Relaxed surfaces of AgFeSe2O8 (C2/m)

Miller indices refer to the conventional cell with roughly a = 8.5 Å, b = 5.6 Å, c = 7.5 Å, beta = 91.9°. A slab's termination, or an adsorbate's site, needn't be the most stable one. Unless it was free, the lattice is the bulk crystal's, which may come from another functional.

A (001) slab (4 Ag, 4 Fe, 32 O and 8 Se atoms, net moment 0.6 μB), relaxed in r2SCAN+U with the first 18 atoms held:
48
Lattice="4.9616 0 0 -1.0831 9.1339 0 0 0 28.3586" pbc="T T F"
O 4.429 1.319 12.303
O 2.946 3.561 12.303
O 1.407 5.886 12.303
O -0.077 8.128 12.303
Se 4.504 2.981 12.443
Se 1.482 7.548 12.443
O 0.131 3.37 13.892
O 2.07 7.937 13.892
Ag 0.135 0.089 14.467
Ag 2.074 4.656 14.467
O 2.078 1.375 15.041
O 4.017 5.942 15.041
Se 2.667 1.765 16.49
Se -0.356 6.332 16.49
O 4.225 1.184 16.63
O 2.741 3.426 16.63
O 1.203 5.751 16.63
O -0.281 7.993 16.63
Ag 0.47 0.124 7.435
Ag 1.939 4.373 7.423
O 1.925 1.871 7.538
O 3.938 5.606 7.63
O 3.977 0.961 9.043
Se 2.556 1.785 9.092
Se -0.498 6.121 9.099
O -0.446 7.774 9.107
O 1.058 5.545 9.272
O 2.832 3.369 9.477
O 1.578 1.116 10.188
O 3.602 5.691 10.419
Fe -1.065 9.111 10.811
Fe 1.999 4.617 10.943
O 0.385 3.549 11.118
O 2.255 8.057 11.076
O 1.808 1.196 17.765
O 3.748 5.762 17.766
Fe 0.189 0.131 18.201
Fe 2.126 4.703 18.197
O 0.514 3.628 18.368
O 2.454 8.194 18.372
O 4.511 1.434 19.509
O 3.081 3.648 19.533
O 1.49 5.998 19.509
O 0.061 8.211 19.537
Se -0.323 3.078 19.703
Se 1.619 7.643 19.708
O 0.295 3.494 21.117
O 2.24 8.054 21.12

A (10-1) slab (8 Ag, 8 Fe, 64 O and 16 Se atoms), relaxed in r2SCAN+U with the first 32 atoms held:
96
Lattice="10.9529 0 0 -5.4765 11.1349 0 0 0 24.9016" pbc="T T F"
Se 2.738 0.486 10.653
Se 8.215 0.486 10.653
Fe 0 2.432 11.101
Fe 5.476 2.432 11.101
Ag -2.738 8 11.101
Ag 2.738 8 11.101
Se 2.738 4.379 11.548
Se 8.215 4.379 11.548
O -1.394 3.545 12.081
O 1.394 3.545 12.081
O 4.082 3.545 12.081
O 6.871 3.545 12.081
O -2.738 5.859 12.186
O 2.738 5.859 12.186
O 2.738 0.572 12.301
O 8.215 0.572 12.301
O 0 1.157 12.6
O 5.476 1.157 12.6
O 0 7.005 12.716
O 5.476 7.005 12.716
O -4.132 9.319 12.82
O -1.344 9.319 12.82
O 1.344 9.319 12.82
O 4.132 9.319 12.82
Se 0 8.486 13.353
Se 5.476 8.486 13.353
Ag 0 4.865 13.801
Ag 5.476 4.865 13.801
Fe -2.738 10.432 13.801
Fe 2.738 10.432 13.801
Se 0 1.244 14.249
Se 5.476 1.244 14.249
O 0.002 7.553 6.86
O 5.478 7.553 6.86
O 0.006 2.129 7.41
O 5.482 2.129 7.41
O -1.342 4.475 7.433
O 1.341 4.484 7.436
O 4.135 4.475 7.433
O 6.817 4.484 7.436
Se 0.001 3.65 7.963
Se 5.478 3.65 7.963
Ag 0.001 0.009 8.419
Ag 5.477 0.009 8.419
Fe 2.741 5.5 8.43
Fe 8.217 5.5 8.43
Se 0.003 7.578 8.458
Se 5.48 7.578 8.458
O -1.366 6.779 9.091
O 1.38 6.789 9.089
O 4.111 6.779 9.091
O 6.856 6.789 9.089
O -0.001 9.043 9.189
O 5.475 9.043 9.189
O 0.001 3.73 9.625
O 5.477 3.73 9.625
O 2.738 4.282 9.902
O 8.214 4.282 9.902
O -2.737 10.139 10.019
O 2.74 10.139 10.019
O 1.4 1.326 10.121
O 4.075 1.329 10.122
O 6.876 1.326 10.121
O 9.552 1.329 10.122
O 1.339 0.404 14.781
O 4.139 0.401 14.78
O 6.815 0.404 14.781
O 9.616 0.401 14.78
O -0.002 2.726 14.882
O 5.475 2.726 14.882
O 0.001 8.583 14.999
O 5.477 8.583 14.999
O -2.739 9.135 15.276
O 2.737 9.135 15.276
O 2.74 3.822 15.713
O 8.216 3.822 15.713
O -1.372 6.086 15.81
O 1.359 6.075 15.812
O 4.104 6.086 15.81
O 6.835 6.075 15.812
Se 2.735 5.286 16.444
Se 8.212 5.286 16.444
Ag 2.737 1.72 16.482
Ag 8.214 1.72 16.482
Fe -0.003 7.365 16.472
Fe 5.474 7.365 16.472
Se -2.74 9.215 16.939
Se 2.737 9.215 16.939
O -4.079 8.381 17.466
O -1.396 8.389 17.469
O 1.398 8.381 17.466
O 4.08 8.389 17.469
O -2.744 10.735 17.492
O 2.732 10.735 17.492
O 2.736 5.312 18.042
O 8.213 5.312 18.042
